Relaxed structures from a DFT study of CH3 adsorbed on hydroxylated anatase TiO2(001), with 4.7 terminal OH per nm²

They can include metastable forms and reference structures, such as a clean host or a free molecule. Learned potentials proposed many of the starting structures, and made any amorphous part.

A slab (CH15O78Ti36, net moment 1 μB), relaxed in r2SCAN+rVV10 with the first 63 atoms held:
130
Lattice="11.3252 0 0 0 11.3252 0 0 0 29" pbc="T T F"
H 8.209 0.358 5
H 1.219 0.565 5.51
H 5.074 3.08 5.616
O 7.602 0.597 5.709
H 11.316 2.146 5.725
O 0.296 0.587 5.818
O 3.492 0.589 5.821
H 3.692 1.567 5.768
H 7.426 2.144 5.76
O 11.254 3.138 5.788
O 4.137 3.077 5.883
O 7.269 3.125 5.881
O 0.017 5.879 6.621
O 3.733 5.895 6.627
O 7.56 5.909 6.598
O 11.28 9.149 6.622
O 3.805 9.166 6.598
O 7.571 9.197 6.658
Ti 11.31 4.165 7.205
Ti 3.755 10.856 7.22
Ti 7.536 10.867 7.233
Ti 3.772 4.221 7.28
Ti 7.527 4.213 7.252
Ti 11.322 10.812 7.269
Ti -0.001 7.499 7.414
Ti 3.772 7.538 7.405
Ti 7.549 7.511 7.417
O 9.453 11.131 7.65
O 5.666 11.151 7.643
O 1.909 3.917 7.657
O 9.411 4.004 7.693
O 5.644 4.198 7.778
O 5.663 7.532 7.775
O 9.434 7.519 7.785
O 1.884 7.566 7.78
O 1.871 10.9 7.752
O 3.765 3.738 9.233
O 7.541 3.722 9.218
O 11.323 3.737 9.187
O 7.551 11.246 9.197
O 11.315 11.25 9.237
O 3.781 11.277 9.204
O 3.774 7.502 9.328
O 7.546 7.479 9.333
O 11.324 7.494 9.337
Ti 1.874 3.714 9.639
Ti 9.431 3.734 9.633
Ti 5.655 11.305 9.639
Ti 9.438 11.298 9.65
Ti 5.659 3.75 9.663
Ti 1.887 7.501 9.727
Ti 5.658 7.518 9.728
Ti 9.437 7.51 9.728
Ti 1.89 11.271 9.658
O 1.877 1.839 10.058
O 5.665 1.846 10.059
O 9.434 1.844 10.06
O 1.883 5.615 10.093
O 5.657 5.631 10.125
O 9.435 5.617 10.103
O 1.894 9.389 10.119
O 5.66 9.404 10.093
O 9.427 9.398 10.096
O 5.638 11.288 11.606
O 9.448 11.3 11.645
O 1.864 3.725 11.677
O 5.686 3.724 11.696
O 9.417 3.73 11.679
O 1.894 7.507 11.677
O 5.645 7.517 11.707
O 9.445 7.508 11.696
O 1.883 11.294 11.661
Ti 1.891 9.409 12.027
Ti 5.649 9.413 12.016
Ti 9.444 9.415 12.014
Ti 5.636 1.824 12.063
Ti 1.88 1.853 12.091
Ti 9.439 1.863 12.073
Ti 1.884 5.609 12.082
Ti 5.646 5.588 12.087
Ti 9.457 5.601 12.094
O 0.002 9.394 12.43
O 3.772 9.429 12.444
O 7.547 9.438 12.416
O 7.554 1.798 12.516
O 3.758 1.851 12.531
O 3.789 5.621 12.54
O 7.542 5.698 12.548
O 11.306 1.812 12.555
O 11.317 5.617 12.552
O 5.66 1.413 13.97
O 1.901 5.989 14.009
O 1.883 9.362 14.01
O 9.434 9.406 13.983
O 5.669 9.454 13.995
O 1.878 1.682 14.098
O 9.411 1.772 14.125
O 9.428 5.745 14.12
O 5.664 5.666 14.158
Ti 0 9.379 14.326
Ti 3.773 9.407 14.347
Ti 7.548 9.425 14.301
Ti 7.537 1.415 14.43
Ti 7.551 6.05 14.442
Ti 3.779 1.396 14.49
Ti 11.311 1.424 14.499
Ti 0.021 6.054 14.507
Ti 3.778 6.058 14.483
O 7.544 7.712 15.031
O 3.848 7.734 15.098
O 11.27 7.747 15.131
O 3.724 11.041 15.149
O 7.609 11.079 15.089
O 11.318 11.077 15.073
O 7.063 2.622 15.825
O 4.09 2.481 15.885
O 0.259 5 15.929
O 3.412 4.951 15.928
H 6.098 2.56 15.995
H 3.841 3.451 15.952
H 7.357 3.91 15.987
H 0.144 4.01 16.005
O 0.002 2.448 16.066
O 7.593 4.964 16.081
H 2.466 4.964 16.16
H 0.567 2.111 16.77
H 9.018 6.136 17.014
H 9.304 4.386 17.102
C 8.544 5.165 17.143
H 8.01 5.135 18.092

A slab (CH15O78Ti36, net moment 1 μB), relaxed in r2SCAN+rVV10 with the first 63 atoms held:
130
Lattice="11.3252 0 0 0 11.3252 0 0 0 29" pbc="T T F"
H 8.209 0.358 5
H 1.219 0.565 5.51
H 5.074 3.08 5.616
O 7.602 0.597 5.709
H 11.316 2.146 5.725
O 0.296 0.587 5.818
O 3.492 0.589 5.821
H 3.692 1.567 5.768
H 7.426 2.144 5.76
O 11.254 3.138 5.788
O 4.137 3.077 5.883
O 7.269 3.125 5.881
O 0.017 5.879 6.621
O 3.733 5.895 6.627
O 7.56 5.909 6.598
O 11.28 9.149 6.622
O 3.805 9.166 6.598
O 7.571 9.197 6.658
Ti 11.31 4.165 7.205
Ti 3.755 10.856 7.22
Ti 7.536 10.867 7.233
Ti 3.772 4.221 7.28
Ti 7.527 4.213 7.252
Ti 11.322 10.812 7.269
Ti -0.001 7.499 7.414
Ti 3.772 7.538 7.405
Ti 7.549 7.511 7.417
O 9.453 11.131 7.65
O 5.666 11.151 7.643
O 1.909 3.917 7.657
O 9.411 4.004 7.693
O 5.644 4.198 7.778
O 5.663 7.532 7.775
O 9.434 7.519 7.785
O 1.884 7.566 7.78
O 1.871 10.9 7.752
O 3.765 3.738 9.233
O 7.541 3.722 9.218
O 11.323 3.737 9.187
O 7.551 11.246 9.197
O 11.315 11.25 9.237
O 3.781 11.277 9.204
O 3.774 7.502 9.328
O 7.546 7.479 9.333
O 11.324 7.494 9.337
Ti 1.874 3.714 9.639
Ti 9.431 3.734 9.633
Ti 5.655 11.305 9.639
Ti 9.438 11.298 9.65
Ti 5.659 3.75 9.663
Ti 1.887 7.501 9.727
Ti 5.658 7.518 9.728
Ti 9.437 7.51 9.728
Ti 1.89 11.271 9.658
O 1.877 1.839 10.058
O 5.665 1.846 10.059
O 9.434 1.844 10.06
O 1.883 5.615 10.093
O 5.657 5.631 10.125
O 9.435 5.617 10.103
O 1.894 9.389 10.119
O 5.66 9.404 10.093
O 9.427 9.398 10.096
O 5.638 11.288 11.606
O 9.448 11.3 11.645
O 1.864 3.725 11.677
O 5.686 3.724 11.696
O 9.417 3.73 11.679
O 1.893 7.507 11.677
O 5.645 7.517 11.707
O 9.445 7.508 11.696
O 1.883 11.294 11.661
Ti 1.89 9.409 12.027
Ti 5.648 9.413 12.016
Ti 9.444 9.415 12.014
Ti 5.636 1.824 12.063
Ti 1.88 1.854 12.091
Ti 9.439 1.863 12.073
Ti 1.884 5.61 12.082
Ti 5.645 5.588 12.087
Ti 9.456 5.601 12.094
O 0.002 9.394 12.43
O 3.771 9.429 12.444
O 7.546 9.438 12.416
O 7.554 1.799 12.516
O 3.758 1.851 12.531
O 3.788 5.622 12.54
O 7.542 5.699 12.548
O 11.306 1.813 12.555
O 11.316 5.617 12.553
O 5.66 1.413 13.971
O 1.9 5.988 14.01
O 1.882 9.362 14.011
O 9.434 9.406 13.983
O 5.669 9.454 13.995
O 1.878 1.682 14.097
O 9.411 1.771 14.125
O 9.426 5.742 14.121
O 5.663 5.665 14.157
Ti 0 9.379 14.326
Ti 3.773 9.407 14.347
Ti 7.548 9.426 14.301
Ti 7.537 1.416 14.431
Ti 7.549 6.05 14.442
Ti 3.779 1.396 14.49
Ti 11.311 1.423 14.499
Ti 0.02 6.053 14.508
Ti 3.777 6.058 14.483
O 7.543 7.712 15.03
O 3.847 7.734 15.098
O 11.269 7.746 15.13
O 3.724 11.041 15.149
O 7.609 11.08 15.09
O 11.318 11.076 15.073
O 7.065 2.627 15.823
O 4.088 2.481 15.884
O 0.259 4.999 15.929
O 3.411 4.951 15.929
H 6.101 2.563 15.995
H 3.841 3.451 15.951
H 7.359 3.917 15.992
H 0.145 4.008 16.005
O 0.001 2.446 16.066
O 7.587 4.972 16.086
H 2.465 4.963 16.16
H 0.558 2.104 16.775
H 8.977 6.172 17.034
H 9.321 4.431 17.091
C 8.536 5.183 17.149
H 8.006 5.119 18.099

A slab (CH15O78Ti36, net moment 1 μB), relaxed in r2SCAN+rVV10 with the first 63 atoms held:
130
Lattice="11.3252 0 0 0 11.3252 0 0 0 29" pbc="T T F"
H 8.209 0.358 5
H 1.219 0.565 5.51
H 5.074 3.08 5.616
O 7.602 0.597 5.709
H 11.316 2.146 5.725
O 0.296 0.587 5.818
O 3.492 0.589 5.821
H 3.692 1.567 5.768
H 7.426 2.144 5.76
O 11.254 3.138 5.788
O 4.137 3.077 5.883
O 7.269 3.125 5.881
O 0.017 5.879 6.621
O 3.733 5.895 6.627
O 7.56 5.909 6.598
O 11.28 9.149 6.622
O 3.805 9.166 6.598
O 7.571 9.197 6.658
Ti 11.31 4.165 7.205
Ti 3.755 10.856 7.22
Ti 7.536 10.867 7.233
Ti 3.772 4.221 7.28
Ti 7.527 4.213 7.252
Ti 11.322 10.812 7.269
Ti -0.001 7.499 7.414
Ti 3.772 7.538 7.405
Ti 7.549 7.511 7.417
O 9.453 11.131 7.65
O 5.666 11.151 7.643
O 1.909 3.917 7.657
O 9.411 4.004 7.693
O 5.644 4.198 7.778
O 5.663 7.532 7.775
O 9.434 7.519 7.785
O 1.884 7.566 7.78
O 1.871 10.9 7.752
O 3.765 3.738 9.233
O 7.541 3.722 9.218
O 11.323 3.737 9.187
O 7.551 11.246 9.197
O 11.315 11.25 9.237
O 3.781 11.277 9.204
O 3.774 7.502 9.328
O 7.546 7.479 9.333
O 11.324 7.494 9.337
Ti 1.874 3.714 9.639
Ti 9.431 3.734 9.633
Ti 5.655 11.305 9.639
Ti 9.438 11.298 9.65
Ti 5.659 3.75 9.663
Ti 1.887 7.501 9.727
Ti 5.658 7.518 9.728
Ti 9.437 7.51 9.728
Ti 1.89 11.271 9.658
O 1.877 1.839 10.058
O 5.665 1.846 10.059
O 9.434 1.844 10.06
O 1.883 5.615 10.093
O 5.657 5.631 10.125
O 9.435 5.617 10.103
O 1.894 9.389 10.119
O 5.66 9.404 10.093
O 9.427 9.398 10.096
O 5.638 11.288 11.606
O 9.448 11.3 11.645
O 1.864 3.725 11.677
O 5.686 3.724 11.696
O 9.417 3.73 11.679
O 1.893 7.507 11.677
O 5.645 7.517 11.707
O 9.445 7.508 11.696
O 1.883 11.294 11.661
Ti 1.89 9.409 12.027
Ti 5.648 9.413 12.016
Ti 9.444 9.415 12.014
Ti 5.636 1.824 12.063
Ti 1.88 1.854 12.091
Ti 9.438 1.863 12.073
Ti 1.884 5.61 12.082
Ti 5.646 5.587 12.087
Ti 9.457 5.6 12.094
O 0.002 9.395 12.43
O 3.771 9.429 12.444
O 7.546 9.438 12.416
O 7.554 1.8 12.517
O 3.758 1.851 12.531
O 3.788 5.622 12.54
O 7.542 5.699 12.547
O 11.306 1.813 12.555
O 11.316 5.617 12.553
O 5.66 1.413 13.97
O 1.901 5.986 14.01
O 1.882 9.36 14.01
O 9.434 9.406 13.983
O 5.669 9.454 13.995
O 1.878 1.681 14.097
O 9.411 1.771 14.125
O 9.426 5.742 14.121
O 5.664 5.663 14.158
Ti 0 9.379 14.326
Ti 3.773 9.406 14.347
Ti 7.548 9.426 14.301
Ti 7.537 1.415 14.431
Ti 7.55 6.05 14.441
Ti 3.779 1.396 14.49
Ti 11.31 1.423 14.499
Ti 0.021 6.053 14.508
Ti 3.778 6.057 14.483
O 7.543 7.712 15.03
O 3.848 7.733 15.097
O 11.269 7.746 15.13
O 3.723 11.04 15.149
O 7.609 11.079 15.091
O 11.318 11.076 15.072
O 7.064 2.623 15.825
O 4.087 2.48 15.885
O 0.258 5.001 15.931
O 3.413 4.95 15.929
H 6.1 2.559 15.996
H 3.841 3.45 15.952
H 7.358 3.919 15.992
H 0.142 4.01 16.005
O 0.002 2.448 16.064
O 7.591 4.969 16.085
H 2.468 4.963 16.163
H 0.57 2.113 16.768
H 9.024 6.141 17.006
H 9.305 4.391 17.103
C 8.548 5.172 17.143
H 8.016 5.147 18.094
